Relaxed structures: Ti3Mo2

In Ti3Mo2, every Ti atom was replaced by V, Zr or Ta. Each began in the structure of Ti3Mo2, and the atoms and the lattice relaxed within its symmetry.

Ti3Mo2 (R-3m), relaxed in vdW-DF3-opt2 (Quantum ESPRESSO):
{"group": "R-3m", "cell": {"a": 4.468, "c": 13.793}, "sites": [["Mo", "6c", 0, 0, 0.4079], ["Ti", "3a", 0, 0, 0], ["Ti", "6c", 0, 0, 0.2102]]}

Ti3Mo2 (R-3m), relaxed in rMS-RPBEl (VASP):
{"group": "R-3m", "cell": {"a": 4.504, "c": 13.89}, "sites": [["Mo", "6c", 0, 0, 0.4086], ["Ti", "3a", 0, 0, 0], ["Ti", "6c", 0, 0, 0.2108]]}

Ti3Mo2 (R-3m), relaxed in HSE06 (our DFT code):
{"group": "R-3m", "cell": {"a": 4.471, "c": 14.015}, "sites": [["Mo", "6c", 0, 0, 0.41], ["Ti", "3a", 0, 0, 0], ["Ti", "6c", 0, 0, 0.2137]]}

V3Mo2 (R-3m), relaxed in HSE06 (our DFT code):
{"group": "R-3m", "cell": {"a": 4.18, "c": 13.795}, "sites": [["Mo", "6c", 0, 0, 0.4024], ["V", "3a", 0, 0, 0], ["V", "6c", 0, 0, 0.2026]]}

Zr3Mo2 (R-3m), relaxed in PBEsol (our DFT code):
{"group": "R-3m", "cell": {"a": 4.755, "c": 14.534}, "sites": [["Mo", "6c", 0, 0, 0.4125], ["Zr", "3a", 0, 0, 0], ["Zr", "6c", 0, 0, 0.2124]]}

Zr3Mo2 (R-3m), relaxed in r2SCAN+SOC (our DFT code):
{"group": "R-3m", "cell": {"a": 4.806, "c": 14.766}, "sites": [["Mo", "6c", 0, 0, 0.4136], ["Zr", "3a", 0, 0, 0], ["Zr", "6c", 0, 0, 0.2137]]}

Zr3Mo2 (R-3m), relaxed in HSE06 (our DFT code):
{"group": "R-3m", "cell": {"a": 4.786, "c": 14.866}, "sites": [["Mo", "6c", 0, 0, 0.4148], ["Zr", "3a", 0, 0, 0], ["Zr", "6c", 0, 0, 0.2155]]}

Ta3Mo2 (R-3m), relaxed in vdW-DF3-opt2 (Quantum ESPRESSO):
{"group": "R-3m", "cell": {"a": 4.523, "c": 14.193}, "sites": [["Mo", "6c", 0, 0, 0.4025], ["Ta", "3a", 0, 0, 0], ["Ta", "6c", 0, 0, 0.2062]]}

Ta3Mo2 (R-3m), relaxed in rMS-RPBEl (VASP):
{"group": "R-3m", "cell": {"a": 4.524, "c": 14.223}, "sites": [["Mo", "6c", 0, 0, 0.4026], ["Ta", "3a", 0, 0, 0], ["Ta", "6c", 0, 0, 0.2064]]}

Ta3Mo2 (R-3m), relaxed in r2SCAN+SOC (our DFT code):
{"group": "R-3m", "cell": {"a": 4.535, "c": 14.255}, "sites": [["Mo", "6c", 0, 0, 0.403], ["Ta", "3a", 0, 0, 0], ["Ta", "6c", 0, 0, 0.2071]]}

Ta3Mo2 (R-3m), relaxed in HSE06 (our DFT code):
{"group": "R-3m", "cell": {"a": 4.506, "c": 14.362}, "sites": [["Mo", "6c", 0, 0, 0.4031], ["Ta", "3a", 0, 0, 0], ["Ta", "6c", 0, 0, 0.2078]]}

Ta3Mo2 (R-3m), relaxed in optB88-vdW (CP2K):
{"group": "R-3m", "cell": {"a": 4.547, "c": 14.333}, "sites": [["Mo", "6c", 0, 0, 0.4025], ["Ta", "3a", 0, 0, 0], ["Ta", "6c", 0, 0, 0.2065]]}

Zr3Mo2 (R-3m), held on the lattice of Ti3Mo2, relaxed in r2SCAN (our DFT code):
{"group": "R-3m", "cell": {"a": 4.494, "c": 13.892}, "sites": [["Mo", "6c", 0, 0, 0.4076], ["Zr", "3a", 0, 0, 0], ["Zr", "6c", 0, 0, 0.2091]]}

Zr3Mo2 (R-3m), held on the lattice of Ti3Mo2, relaxed in PBEsol (our DFT code):
{"group": "R-3m", "cell": {"a": 4.453, "c": 13.722}, "sites": [["Mo", "6c", 0, 0, 0.4058], ["Zr", "3a", 0, 0, 0], ["Zr", "6c", 0, 0, 0.2075]]}

Zr3Mo2 (R-3m), held on the lattice of Ti3Mo2, relaxed in r2SCAN+SOC (our DFT code):
{"group": "R-3m", "cell": {"a": 4.493, "c": 13.896}, "sites": [["Mo", "6c", 0, 0, 0.4075], ["Zr", "3a", 0, 0, 0], ["Zr", "6c", 0, 0, 0.209]]}

Zr3Mo2 (R-3m), held on the lattice of Ti3Mo2, relaxed in HSE06 (our DFT code):
{"group": "R-3m", "cell": {"a": 4.47, "c": 14.017}, "sites": [["Mo", "6c", 0, 0, 0.409], ["Zr", "3a", 0, 0, 0], ["Zr", "6c", 0, 0, 0.2102]]}
